Relaxed point defects in KNaNb2Te4 (Pnnm)

Each is one defect in a periodic cell, named by the atoms that it adds and removes. Nearby atoms may have rearranged, and its site needn't be the most stable one. Unless it was free, the lattice is the bulk crystal's, which may come from another functional.

Na in place of one Nb atom (K8Na9Nb15Te32, charge -3, atomic moments summing to 0.8 μB), relaxed in r2SCAN+rVV10:
64
Lattice="-6.6308 0 7.6324 -6.6308 0 -7.6324 0 -16.8345 0" pbc="T T T"
Te -5.55 -5.987 -5.739
Te -5.469 -2.447 -5.746
Te -7.883 -14.393 -5.606
Te -7.828 -10.796 -5.54
Te -4.456 -14.401 -3.922
Te -4.54 -10.881 -3.92
Na -6.688 -8.495 -3.848
Te -8.784 -5.951 -3.827
Nb -6.613 -4.18 -3.835
Te -8.864 -2.441 -3.819
K -6.633 0.001 -3.838
Nb -6.688 -12.657 -3.67
Na -3.31 -16.678 -1.979
Nb -3.44 -12.61 -2.047
Na -9.92 -16.731 -1.856
Te -7.732 -14.465 -1.859
Nb -9.784 -12.61 -1.919
K -9.915 -8.431 -1.937
K -3.39 -8.449 -1.929
Te -5.55 -5.966 -1.915
Nb -9.938 -4.232 -1.907
Nb -3.294 -4.23 -1.896
Te -5.454 -2.455 -1.923
Te -7.644 -10.806 -1.84
K -0.024 -16.691 -0.002
Te -10.917 -14.444 -0.001
Te -4.353 -14.381 -0.001
Nb -6.627 -12.67 -0.002
Na -0.038 -12.599 -0.004
Te -4.431 -10.913 -0.002
Te -10.938 -10.838 -0.002
Na -0.024 -8.831 -0.007
Na -6.632 -8.477 -0.004
Te -8.777 -5.957 -0.002
Te -2.151 -5.982 -0.002
Nb -6.611 -4.175 -0.002
Te -8.853 -2.441 -0.002
Te -2.224 -2.42 -0.001
K -6.566 -0.022 -0.002
Te -7.645 -10.806 1.835
Na -9.922 -16.73 1.85
Te -7.734 -14.464 1.855
Nb -9.785 -12.61 1.916
K -9.916 -8.431 1.933
K -3.388 -8.45 1.924
Te -5.549 -5.966 1.91
Nb -9.938 -4.233 1.903
Nb -3.294 -4.23 1.893
Te -5.453 -2.455 1.919
Na -3.308 -16.676 1.978
Nb -3.438 -12.609 2.043
Nb -6.688 -12.657 3.666
Na -6.684 -8.495 3.842
Te -8.783 -5.951 3.824
Nb -6.612 -4.18 3.83
Te -8.864 -2.441 3.815
K -6.633 0.001 3.834
Te -4.456 -14.4 3.919
Te -4.538 -10.882 3.917
Te -7.831 -10.796 5.534
Te -7.884 -14.394 5.602
Te -5.549 -5.987 5.735
Te -5.469 -2.447 5.742
Nb -6.628 -4.187 7.63

Na in place of one Te atom (K8Na9Nb16Te31, charge +1), relaxed in r2SCAN+rVV10:
64
Lattice="-6.6308 0 7.6324 -6.6308 0 -7.6324 0 -16.8345 0" pbc="T T T"
Te -7.751 -14.367 -5.766
Te -7.729 -10.863 -5.745
Te -5.531 -5.965 -5.729
Te -5.46 -2.458 -5.719
Te -4.411 -14.396 -3.904
Te -8.832 -2.476 -3.871
K -6.635 -16.821 -3.806
Nb -6.647 -12.654 -3.836
Te -4.494 -10.847 -3.807
Na -6.633 -8.37 -3.836
Te -8.775 -5.954 -3.829
Nb -6.594 -4.189 -3.816
Na -9.864 -0.262 -2.158
Na -3.337 -16.811 -1.867
Te -7.883 -14.369 -1.89
Nb -3.342 -12.622 -1.932
Nb -10.007 -12.503 -1.895
Te -7.732 -10.839 -1.935
K -9.938 -8.39 -1.918
K -3.321 -8.415 -1.888
Te -5.549 -5.979 -1.897
Nb -9.92 -4.222 -1.916
Nb -3.305 -4.245 -1.885
Te -5.458 -2.455 -1.908
K -6.654 -16.833 0
Na -10.623 -14.829 -0.011
Te -4.442 -14.387 0.001
Nb -13.204 -12.597 0
Nb -6.713 -12.65 0
Te -4.496 -10.918 0.001
Te -11.111 -10.814 -0.001
Na -13.235 -8.391 0
Na -6.645 -8.405 0
Te -2.128 -5.967 -0.001
Te -8.779 -5.942 0
Nb -13.24 -4.174 0
Nb -6.617 -4.172 0
Te -8.865 -2.431 0
Te -2.234 -2.444 -0.001
K -0.02 -0.041 0.001
Na -3.336 -16.811 1.865
Te -7.884 -14.37 1.89
Nb -3.341 -12.623 1.933
Nb -10.007 -12.505 1.89
Te -7.732 -10.84 1.934
K -9.938 -8.39 1.917
K -3.32 -8.414 1.886
Te -5.549 -5.979 1.897
Nb -9.921 -4.222 1.917
Nb -3.304 -4.246 1.883
Te -5.457 -2.455 1.908
Na -9.865 -0.263 2.157
K -6.635 -16.822 3.805
Nb -6.649 -12.654 3.836
Te -4.496 -10.846 3.804
Na -6.633 -8.37 3.836
Te -8.775 -5.953 3.83
Nb -6.594 -4.189 3.815
Te -4.414 -14.397 3.903
Te -8.832 -2.475 3.871
Te -7.729 -10.864 5.744
Te -5.53 -5.965 5.729
Te -5.46 -2.458 5.719
Te -7.751 -14.368 5.765

Na in place of one Te atom (K8Na9Nb16Te31, charge -1, atomic moments summing to 1.3 μB), relaxed in r2SCAN+rVV10:
64
Lattice="-6.6308 0 7.6324 -6.6308 0 -7.6324 0 -16.8345 0" pbc="T T T"
Te -7.768 -14.36 -5.738
Te -7.735 -10.837 -5.709
Te -5.55 -5.987 -5.731
Te -5.479 -2.472 -5.709
Te -4.43 -14.393 -3.862
K -6.642 -16.809 -3.804
Nb -6.657 -12.633 -3.803
Na -6.658 -8.399 -3.809
Te -8.795 -5.968 -3.819
Nb -6.619 -4.205 -3.811
Te -8.853 -2.458 -3.838
Te -4.535 -10.796 -3.742
Nb -9.951 -12.441 -2.051
Na -9.913 -0.214 -2.01
Na -3.326 -16.756 -1.896
Te -7.888 -14.349 -1.884
Nb -3.352 -12.604 -1.929
Te -7.68 -10.793 -1.904
K -9.964 -8.433 -1.91
K -3.309 -8.408 -1.875
Te -5.544 -5.991 -1.907
Nb -9.936 -4.238 -1.909
Nb -3.304 -4.244 -1.902
Te -5.47 -2.462 -1.906
K -6.684 -16.812 0.002
Na -10.682 -14.635 -0.047
Te -4.424 -14.386 0.002
Nb -6.669 -12.638 0.003
Nb -0.024 -12.588 0.008
Te -11.094 -10.905 -0.003
Te -4.478 -10.896 -0.001
Na -13.228 -8.488 -0.002
Na -6.623 -8.438 0.007
Te -8.787 -5.973 -0.002
Te -2.134 -5.961 -0.001
Nb -13.242 -4.183 -0.001
Nb -6.609 -4.207 0
Te -8.838 -2.472 -0.001
Te -2.233 -2.441 -0.002
K -13.25 -0.017 0.007
Na -3.329 -16.756 1.896
Te -7.892 -14.351 1.891
Nb -3.352 -12.599 1.931
Te -7.694 -10.805 1.914
K -9.966 -8.433 1.903
K -3.309 -8.407 1.871
Te -5.544 -5.992 1.907
Nb -9.937 -4.24 1.905
Nb -3.306 -4.243 1.898
Te -5.471 -2.461 1.907
Nb -9.971 -12.457 2.041
Na -9.915 -0.189 2.008
Te -4.543 -10.791 3.74
K -6.64 -16.806 3.81
Nb -6.659 -12.635 3.813
Na -6.655 -8.407 3.815
Te -8.793 -5.969 3.814
Nb -6.619 -4.206 3.811
Te -8.852 -2.459 3.833
Te -4.427 -14.385 3.869
Te -7.765 -14.362 5.749
Te -7.739 -10.842 5.718
Te -5.548 -5.986 5.729
Te -5.48 -2.471 5.709

Na in place of one Te atom (K8Na9Nb16Te31, charge -3), relaxed in r2SCAN+rVV10:
64
Lattice="-6.6308 0 7.6324 -6.6308 0 -7.6324 0 -16.8345 0" pbc="T T T"
Nb -6.661 -12.772 -7.469
Te -7.858 -14.468 -5.676
Te -7.665 -10.846 -5.716
Te -5.529 -5.956 -5.717
Te -5.435 -2.42 -5.741
Te -4.413 -14.423 -3.787
Nb -6.658 -12.679 -3.825
Te -4.526 -10.851 -3.844
Na -6.617 -8.447 -3.84
Te -8.753 -5.937 -3.83
Nb -6.585 -4.151 -3.823
Te -8.848 -2.421 -3.802
K -6.603 -0.031 -3.813
Nb -9.905 -12.727 -1.999
K -9.893 -8.357 -2.007
Na -9.966 -16.752 -1.893
Na -3.309 -16.799 -1.915
Te -7.762 -14.447 -1.916
Nb -3.338 -12.594 -1.916
Te -7.773 -10.88 -1.902
K -3.279 -8.459 -1.904
Te -5.526 -5.967 -1.908
Nb -9.944 -4.219 -1.901
Nb -3.279 -4.216 -1.929
Te -5.444 -2.443 -1.89
Na -11.278 -10.605 -0.207
K -13.255 -16.813 -0.005
K -6.622 -16.819 0.029
Te -11.044 -14.39 -0.046
Te -4.398 -14.374 0.003
Nb -6.666 -12.663 -0.032
Te -4.496 -10.882 0.017
Na -6.662 -8.495 0.002
Na -0.073 -8.19 0.025
Te -8.788 -5.971 -0.002
Te -2.159 -5.935 0
Nb -13.202 -4.171 -0.013
Nb -6.621 -4.176 0.001
Te -8.861 -2.419 -0.001
Te -2.205 -2.427 -0.007
Na -9.978 -16.753 1.863
Te -7.875 -14.363 1.89
Nb -10.146 -12.654 1.911
Nb -3.311 -12.602 1.932
Te -7.844 -10.898 1.88
K -3.302 -8.44 1.918
Te -5.535 -5.968 1.912
Nb -9.93 -4.222 1.9
Nb -3.288 -4.208 1.921
Te -5.458 -2.444 1.906
Na -3.325 -0.015 1.919
K -9.96 -8.381 1.955
K -6.666 -16.812 3.789
Te -4.438 -14.438 3.759
Nb -6.657 -12.66 3.798
Te -8.757 -5.967 3.819
Nb -6.6 -4.16 3.827
Te -8.852 -2.419 3.804
Te -4.48 -10.886 3.872
Na -6.622 -8.528 3.871
Te -7.802 -14.386 5.741
Te -5.53 -5.97 5.712
Te -5.444 -2.408 5.721
Te -7.639 -10.91 5.822

Na in place of one Te atom (K8Na9Nb16Te31, charge -2, atomic moments summing to 2.1 μB), relaxed in r2SCAN+rVV10:
64
Lattice="-6.6308 0 7.6324 -6.6308 0 -7.6324 0 -16.8345 0" pbc="T T T"
Te -7.667 -10.869 -5.758
Te -7.842 -14.43 -5.671
Te -5.542 -5.96 -5.709
Te -5.454 -2.44 -5.736
Te -4.488 -10.875 -3.873
Te -4.425 -14.428 -3.791
Nb -6.658 -12.659 -3.799
Na -6.618 -8.496 -3.841
Te -8.764 -5.946 -3.833
Nb -6.611 -4.153 -3.816
Te -8.867 -2.422 -3.813
K -6.629 -0.01 -3.815
Nb -9.926 -12.691 -1.971
K -9.919 -8.377 -1.953
Na -3.322 -16.796 -1.916
Na -9.968 -16.732 -1.885
Te -7.762 -14.42 -1.896
Nb -3.329 -12.599 -1.933
Te -7.762 -10.862 -1.879
K -3.313 -8.453 -1.922
Te -5.544 -5.967 -1.915
Nb -9.929 -4.227 -1.91
Nb -3.299 -4.217 -1.916
Te -5.456 -2.442 -1.901
Na -11.313 -10.663 -0.072
K -13.255 -16.793 -0.001
K -6.608 -16.824 0.005
Te -4.386 -14.373 -0.002
Te -11.049 -14.336 -0.003
Nb -0.131 -12.782 0.003
Nb -6.638 -12.652 0.001
Te -4.47 -10.88 0
Na -6.632 -8.486 0.011
Na -0.099 -8.222 0.007
Te -8.776 -5.958 -0.002
Te -2.173 -5.939 -0.002
Nb -13.233 -4.18 -0.003
Nb -6.614 -4.172 -0.001
Te -8.862 -2.428 -0.003
Te -2.219 -2.426 -0.002
Na -3.323 -16.806 1.918
Na -9.97 -16.737 1.873
Te -7.771 -14.411 1.898
Nb -3.329 -12.6 1.933
Te -7.762 -10.861 1.885
K -3.313 -8.453 1.918
K -9.935 -8.391 1.937
Te -5.543 -5.966 1.914
Nb -9.93 -4.228 1.904
Nb -3.3 -4.215 1.911
Te -5.459 -2.443 1.901
Nb -9.935 -12.679 1.958
Te -4.429 -14.435 3.784
Nb -6.656 -12.659 3.803
Na -6.627 -8.506 3.848
Te -8.767 -5.951 3.824
Nb -6.613 -4.155 3.814
Te -8.867 -2.425 3.807
K -6.637 -0.008 3.814
Te -4.485 -10.876 3.874
Te -7.841 -14.428 5.675
Te -5.541 -5.961 5.704
Te -5.453 -2.44 5.73
Te -7.67 -10.868 5.762

Nb in place of one K atom (K7Na8Nb17Te32, charge +2, atomic moments summing to 1.6 μB), relaxed in r2SCAN+rVV10:
64
Lattice="-6.6308 0 7.6324 -6.6308 0 -7.6324 0 -16.8345 0" pbc="T T T"
Te -7.716 -14.545 -5.809
Te -5.539 -2.293 -5.81
Te -7.698 -10.936 -5.724
Te -5.56 -5.901 -5.724
Nb -6.619 -12.75 -3.854
Nb -6.637 -4.085 -3.854
Te -4.365 -14.472 -3.789
Te -4.453 -10.969 -3.797
Na -6.627 -8.418 -3.79
Te -8.802 -5.867 -3.797
Te -8.893 -2.365 -3.789
K -6.628 -0.002 -3.771
Na -10 -16.825 -1.889
Te -7.796 -14.421 -1.91
Nb -9.992 -12.699 -1.906
Nb -3.275 -12.704 -1.874
Te -7.725 -10.945 -1.936
K -9.961 -8.423 -1.922
K -3.297 -8.413 -1.922
Te -5.534 -5.891 -1.936
Nb -9.982 -4.135 -1.873
Nb -3.265 -4.139 -1.907
Te -5.46 -2.415 -1.909
Na -3.257 -0.014 -1.89
Te -11.113 -14.566 -0.001
Te -4.401 -14.47 -0.004
Nb -13.257 -12.706 -0.002
Nb -6.63 -12.707 -0.004
Te -11.089 -10.949 -0.001
Te -4.445 -10.943 -0.003
Na -6.626 -8.418 -0.006
Te -8.809 -5.895 -0.003
Te -2.166 -5.889 -0.004
Nb -6.626 -4.128 -0.004
Te -8.858 -2.367 -0.003
Te -2.146 -2.273 -0.002
K -6.63 -0.002 -0.004
Na -9.996 -16.828 1.886
Te -7.795 -14.421 1.903
Nb -9.991 -12.699 1.902
Nb -3.274 -12.704 1.867
Te -7.723 -10.944 1.929
K -9.96 -8.423 1.915
K -3.296 -8.412 1.915
Te -5.535 -5.892 1.929
Nb -9.982 -4.135 1.868
Nb -3.266 -4.14 1.901
Te -5.46 -2.415 1.901
Na -3.262 -0.014 1.883
Te -4.365 -14.472 3.784
Nb -6.618 -12.75 3.846
Te -4.451 -10.97 3.79
Na -6.627 -8.418 3.787
Te -8.801 -5.867 3.791
Nb -6.637 -4.085 3.845
Te -8.892 -2.365 3.784
K -6.628 -0.002 3.764
Te -7.698 -10.938 5.717
Te -5.561 -5.899 5.717
Te -7.715 -14.543 5.803
Te -5.541 -2.294 5.803
Nb -6.632 -16.823 7.628
Na -6.626 -8.418 7.625
Nb -6.63 -4.13 7.63

Nb in place of one K atom (K7Na8Nb17Te32, charge -2), loosely relaxed in r2SCAN+rVV10:
64
Lattice="-6.6308 0 7.6324 -6.6308 0 -7.6324 0 -16.8345 0" pbc="T T T"
Te -7.763 -14.553 -5.779
Te -7.696 -10.917 -5.753
Te -5.53 -2.3 -5.772
Te -5.574 -5.921 -5.728
Nb -6.623 -12.716 -3.866
K -6.641 -16.824 -3.798
Te -4.383 -14.451 -3.78
Te -4.464 -10.931 -3.788
Na -6.632 -8.44 -3.788
Te -8.797 -5.899 -3.797
Nb -6.635 -4.107 -3.843
Te -8.888 -2.385 -3.785
Na -10.093 -16.815 -1.878
Te -7.826 -14.392 -1.917
Nb -10.038 -12.67 -1.9
Nb -3.29 -12.667 -1.854
Te -7.748 -10.928 -1.929
K -9.973 -8.429 -1.905
K -3.301 -8.414 -1.907
Te -5.533 -5.904 -1.917
Nb -9.984 -4.17 -1.882
Nb -3.251 -4.157 -1.897
Te -5.446 -2.414 -1.905
Na -3.184 -0.004 -1.838
K -6.657 -16.819 0
Nb -0.135 -16.627 0
Te -11.111 -14.607 0.001
Te -4.409 -14.455 0
Nb -0.02 -12.768 0
Nb -6.643 -12.689 0
Te -11.159 -10.927 0
Te -4.478 -10.901 0
Na -6.646 -8.435 0.001
Na -0.014 -8.418 0
Te -8.796 -5.913 0
Te -2.144 -5.902 0
Nb -13.258 -4.106 0
Nb -6.627 -4.129 0
Te -8.882 -2.388 0
Te -2.133 -2.256 0
Na -3.183 -0.004 1.838
Na -10.093 -16.815 1.879
Te -7.826 -14.392 1.917
Nb -10.038 -12.67 1.901
Nb -3.289 -12.667 1.854
Te -7.749 -10.928 1.93
K -9.973 -8.429 1.906
K -3.301 -8.414 1.908
Te -5.533 -5.904 1.918
Nb -9.985 -4.17 1.882
Nb -3.251 -4.157 1.897
Te -5.445 -2.414 1.905
K -6.64 -16.823 3.799
Te -4.383 -14.45 3.78
Te -4.465 -10.931 3.789
Na -6.632 -8.44 3.789
Te -8.797 -5.898 3.797
Nb -6.634 -4.107 3.843
Te -8.887 -2.385 3.785
Nb -6.623 -12.716 3.866
Te -5.574 -5.921 5.727
Te -7.764 -14.553 5.779
Te -7.697 -10.917 5.753
Te -5.529 -2.3 5.772

Nb in place of one K atom (K7Na8Nb17Te32, charge +1, atomic moments summing to 2.4 μB), relaxed in r2SCAN+rVV10:
64
Lattice="-6.6308 0 7.6324 -6.6308 0 -7.6324 0 -16.8345 0" pbc="T T T"
Te -7.714 -14.531 -5.8
Te -5.544 -2.306 -5.797
Te -7.689 -10.925 -5.731
Te -5.567 -5.911 -5.729
Te -4.369 -14.462 -3.788
Nb -6.617 -12.737 -3.848
Te -4.452 -10.959 -3.8
Na -6.629 -8.417 -3.798
Te -8.807 -5.878 -3.8
Nb -6.641 -4.1 -3.846
Te -8.889 -2.376 -3.788
K -6.629 -0.001 -3.773
Na -9.998 -16.824 -1.903
Te -7.794 -14.415 -1.907
Nb -9.988 -12.691 -1.909
Nb -3.275 -12.692 -1.875
Te -7.721 -10.94 -1.928
K -9.957 -8.423 -1.918
K -3.3 -8.413 -1.918
Te -5.535 -5.897 -1.927
Nb -9.983 -4.145 -1.875
Nb -3.269 -4.146 -1.909
Te -5.463 -2.421 -1.908
Na -3.258 -0.015 -1.904
Te -11.099 -14.557 -0.002
Te -4.39 -14.466 -0.003
Nb -13.253 -12.705 -0.004
Nb -6.622 -12.706 -0.003
Te -11.091 -10.941 -0.002
Te -4.446 -10.938 -0.003
Na -6.626 -8.418 -0.006
Te -8.809 -5.9 -0.003
Te -2.164 -5.895 -0.003
Nb -6.633 -4.131 -0.003
Nb -0.002 -4.131 -0.004
Te -8.864 -2.373 -0.004
Te -2.155 -2.281 -0.002
K -6.629 -0.001 -0.003
Na -9.997 -16.829 1.896
Te -7.795 -14.415 1.902
Nb -9.988 -12.691 1.904
Nb -3.273 -12.692 1.868
Te -7.722 -10.939 1.921
K -9.957 -8.423 1.911
K -3.299 -8.414 1.911
Te -5.534 -5.898 1.921
Nb -9.984 -4.145 1.868
Nb -3.27 -4.145 1.903
Te -5.463 -2.421 1.902
Na -3.258 -0.013 1.898
Te -4.369 -14.46 3.782
Nb -6.617 -12.737 3.842
Te -4.451 -10.96 3.793
Na -6.629 -8.418 3.795
Te -8.807 -5.877 3.793
Nb -6.64 -4.1 3.84
Te -8.889 -2.377 3.782
K -6.629 -0.001 3.767
Te -7.692 -10.926 5.724
Te -5.565 -5.91 5.722
Te -7.716 -14.531 5.793
Te -5.543 -2.306 5.79
Nb -6.628 -16.829 7.628
Na -6.625 -8.416 7.625

Nb in place of one K atom (K7Na8Nb17Te32, charge -1, atomic moments summing to 0.8 μB), relaxed in r2SCAN+rVV10:
64
Lattice="-6.6308 0 7.6324 -6.6308 0 -7.6324 0 -16.8345 0" pbc="T T T"
Te -7.705 -14.532 -5.822
Te -5.574 -2.298 -5.813
Te -7.702 -10.907 -5.717
Te -5.58 -5.923 -5.717
K -6.641 -16.829 -3.794
Te -4.373 -14.454 -3.791
Nb -6.623 -12.728 -3.848
Te -4.459 -10.943 -3.799
Na -6.636 -8.424 -3.793
Te -8.816 -5.884 -3.799
Nb -6.654 -4.099 -3.846
Te -8.905 -2.374 -3.788
Te -7.807 -14.411 -1.908
Nb -9.999 -12.676 -1.9
Nb -3.277 -12.68 -1.881
Te -7.726 -10.926 -1.922
K -9.96 -8.417 -1.917
K -3.317 -8.407 -1.916
Te -5.557 -5.902 -1.92
Nb -3.282 -4.152 -1.903
Nb -10.004 -4.149 -1.883
Te -5.471 -2.415 -1.907
Na -3.199 -0.006 -1.853
Na -10.084 -16.821 -1.847
K -6.641 -16.831 0
Nb -0.024 -16.817 -0.001
Te -11.135 -14.541 0.001
Te -4.391 -14.45 0
Nb -6.63 -12.697 0
Nb 0.001 -12.673 0
Te -11.096 -10.915 0
Te -4.455 -10.925 0.001
Na -6.645 -8.424 0
Na -0.011 -8.416 0.001
Te -8.827 -5.899 0
Te -2.18 -5.907 0
Nb -6.649 -4.128 0
Nb -0.015 -4.15 0
Te -8.892 -2.38 0
Te -2.142 -2.285 0
Na -10.085 -16.822 1.847
Te -7.807 -14.411 1.908
Nb -9.999 -12.676 1.901
Nb -3.277 -12.681 1.882
Te -7.726 -10.926 1.923
K -9.96 -8.417 1.917
K -3.317 -8.407 1.917
Te -5.558 -5.902 1.92
Nb -3.282 -4.152 1.902
Nb -10.005 -4.149 1.883
Te -5.472 -2.414 1.908
Na -3.199 -0.006 1.854
K -6.641 -16.829 3.795
Te -4.373 -14.454 3.792
Nb -6.623 -12.728 3.849
Te -4.459 -10.944 3.799
Na -6.635 -8.424 3.793
Te -8.815 -5.884 3.798
Nb -6.654 -4.099 3.847
Te -8.905 -2.374 3.788
Te -7.702 -10.907 5.717
Te -5.579 -5.923 5.717
Te -7.706 -14.532 5.823
Te -5.573 -2.298 5.813

Nb in place of one Na atom (K8Na7Nb17Te32, charge +2), relaxed in r2SCAN+rVV10:
64
Lattice="-6.6308 0 7.6324 -6.6308 0 -7.6324 0 -16.8345 0" pbc="T T T"
Te -7.695 -10.69 -5.776
Te -5.576 -6.135 -5.778
Te -7.776 -14.303 -5.743
Te -5.48 -2.517 -5.738
Nb -6.657 -12.558 -3.854
Na -6.628 -8.411 -3.862
Nb -6.602 -4.263 -3.852
K -6.63 -16.832 -3.825
Te -4.402 -14.304 -3.819
Te -4.471 -10.826 -3.812
Te -8.79 -5.998 -3.807
Te -8.857 -2.521 -3.817
Na -9.949 -16.823 -1.915
Te -7.804 -14.309 -1.934
Nb -9.972 -12.514 -1.899
Nb -3.295 -12.524 -1.879
Te -7.706 -10.809 -1.906
K -9.903 -8.414 -1.922
K -3.357 -8.401 -1.922
Te -5.554 -6.017 -1.907
Nb -9.963 -4.298 -1.874
Nb -3.285 -4.314 -1.892
Te -5.453 -2.517 -1.932
Na -3.312 -0.013 -1.915
K -6.627 -16.832 -0.006
Te -11.057 -14.297 -0.005
Te -4.397 -14.338 -0.004
Nb -6.649 -12.607 -0.006
Nb -0.038 -12.536 -0.004
Te -4.497 -10.824 -0.004
Te -11.171 -10.729 -0.006
Na -6.623 -8.41 -0.007
Te -2.063 -6.105 -0.001
Te -8.756 -6.001 -0.004
Nb -13.215 -4.271 -0.006
Nb -6.608 -4.218 -0.005
Te -8.859 -2.484 -0.003
Te -2.2 -2.527 -0.003
Na -9.947 -16.82 1.906
Te -7.802 -14.309 1.923
Nb -9.97 -12.513 1.887
Nb -3.295 -12.524 1.871
Te -7.703 -10.809 1.896
K -9.905 -8.413 1.912
K -3.358 -8.403 1.914
Te -5.553 -6.017 1.895
Nb -9.966 -4.3 1.865
Nb -3.286 -4.313 1.885
Te -5.454 -2.517 1.921
Na -3.312 -0.014 1.905
K -6.63 -16.833 3.816
Te -4.403 -14.305 3.808
Nb -6.658 -12.559 3.846
Te -4.474 -10.825 3.803
Te -8.79 -5.997 3.798
Nb -6.6 -4.263 3.841
Te -8.858 -2.523 3.808
Na -6.63 -8.398 3.854
Te -7.776 -14.303 5.735
Te -5.478 -2.517 5.728
Te -7.694 -10.69 5.767
Te -5.569 -6.133 5.767
Nb -6.628 -8.586 7.629
K -6.628 0.001 7.628

Nb in place of one Na atom (K8Na7Nb17Te32, charge -2), relaxed in r2SCAN+rVV10:
64
Lattice="-6.6308 0 7.6324 -6.6308 0 -7.6324 0 -16.8345 0" pbc="T T T"
Nb -6.64 -8.491 -7.616
Te -7.775 -14.335 -5.753
Te -7.705 -10.723 -5.764
Te -5.556 -6.099 -5.766
Te -5.477 -2.488 -5.746
Na -6.633 -8.426 -3.956
Nb -6.637 -12.607 -3.858
Nb -6.616 -4.223 -3.856
K -6.629 -16.828 -3.817
Te -4.397 -14.357 -3.812
Te -4.474 -10.843 -3.806
Te -8.784 -5.984 -3.806
Te -8.859 -2.472 -3.814
Na -9.952 -16.816 -1.91
Te -7.813 -14.334 -1.926
Nb -10.002 -12.557 -1.904
Nb -3.309 -12.568 -1.88
Te -7.722 -10.839 -1.922
K -9.952 -8.423 -1.909
K -3.31 -8.406 -1.908
Te -5.537 -5.993 -1.921
Nb -9.95 -4.26 -1.886
Nb -3.26 -4.274 -1.901
Te -5.446 -2.494 -1.926
Na -3.309 0 -1.915
K -6.631 -16.829 -0.008
Te -4.406 -14.379 -0.005
Te -11.065 -14.343 -0.005
Nb -6.65 -12.628 -0.005
Nb -0.018 -12.555 -0.005
Te -4.489 -10.841 -0.005
Te -11.147 -10.733 -0.003
Na -6.631 -8.42 -0.009
Te -2.097 -6.092 -0.003
Te -8.77 -5.984 -0.006
Nb -13.238 -4.258 -0.003
Nb -6.606 -4.202 -0.005
Te -8.852 -2.453 -0.004
Te -2.199 -2.483 -0.006
Na -9.948 -16.815 1.904
Na -3.309 -16.83 1.903
Te -7.811 -14.336 1.915
Nb -9.998 -12.556 1.895
Nb -3.304 -12.567 1.867
Te -7.717 -10.838 1.911
K -9.944 -8.421 1.902
K -3.315 -8.408 1.902
Te -5.538 -5.994 1.909
Nb -9.953 -4.263 1.875
Nb -3.262 -4.274 1.891
Te -5.445 -2.49 1.912
K -6.629 -16.828 3.81
Te -4.396 -14.355 3.8
Nb -6.641 -12.61 3.846
Te -4.476 -10.846 3.794
Te -8.778 -5.982 3.796
Nb -6.61 -4.22 3.841
Te -8.857 -2.475 3.802
Na -6.628 -8.415 3.959
Te -7.778 -14.336 5.745
Te -7.711 -10.728 5.749
Te -5.477 -2.487 5.739
Te -5.551 -6.089 5.752
K -6.63 0.001 7.629

Nb in place of one Na atom (K8Na7Nb17Te32, charge +1, atomic moments summing to 2.4 μB), relaxed in r2SCAN+rVV10:
64
Lattice="-6.6308 0 7.6324 -6.6308 0 -7.6324 0 -16.8345 0" pbc="T T T"
Te -7.688 -10.754 -5.777
Te -5.565 -6.072 -5.781
Te -7.787 -14.332 -5.731
Te -5.47 -2.497 -5.731
K -6.628 -16.831 -3.816
Te -4.403 -14.338 -3.808
Nb -6.638 -12.591 -3.841
Te -4.473 -10.834 -3.803
Na -6.629 -8.404 -3.843
Te -8.787 -5.993 -3.805
Nb -6.617 -4.24 -3.842
Te -8.852 -2.492 -3.811
Na -9.946 -16.827 -1.917
Te -7.801 -14.321 -1.922
Nb -9.983 -12.543 -1.917
Nb -3.315 -12.547 -1.885
Te -7.717 -10.828 -1.915
K -9.928 -8.421 -1.918
K -3.329 -8.407 -1.916
Te -5.541 -6.001 -1.911
Nb -9.942 -4.28 -1.886
Nb -3.277 -4.285 -1.915
Te -5.46 -2.509 -1.922
Na -3.312 -0.019 -1.91
K -6.629 -16.831 -0.005
Te -4.4 -14.357 -0.005
Te -11.039 -14.342 -0.005
Nb -6.643 -12.611 -0.005
Nb -0.018 -12.611 -0.005
Te -11.161 -10.781 -0.005
Te -4.494 -10.832 -0.005
Na -6.63 -8.412 -0.008
Te -8.765 -5.996 -0.005
Te -2.096 -6.045 -0.005
Nb -13.241 -4.217 -0.005
Nb -6.617 -4.217 -0.004
Te -8.858 -2.47 -0.005
Te -2.219 -2.487 -0.005
Na -9.945 -16.823 1.906
Te -7.799 -14.32 1.914
Nb -9.982 -12.544 1.908
Nb -3.314 -12.547 1.875
Te -7.717 -10.827 1.905
K -9.928 -8.421 1.908
K -3.329 -8.407 1.906
Te -5.542 -6.002 1.902
Nb -9.942 -4.279 1.876
Nb -3.278 -4.284 1.905
Te -5.461 -2.509 1.913
Na -3.312 -0.02 1.903
K -6.629 -16.831 3.808
Te -4.403 -14.337 3.798
Nb -6.639 -12.59 3.833
Te -4.474 -10.834 3.793
Na -6.629 -8.403 3.832
Te -8.786 -5.993 3.794
Nb -6.617 -4.241 3.834
Te -8.852 -2.492 3.801
Te -7.788 -14.331 5.723
Te -5.47 -2.496 5.722
Te -7.69 -10.753 5.768
Te -5.564 -6.072 5.772
K -6.629 -16.832 7.628
Nb -6.631 -8.444 7.627
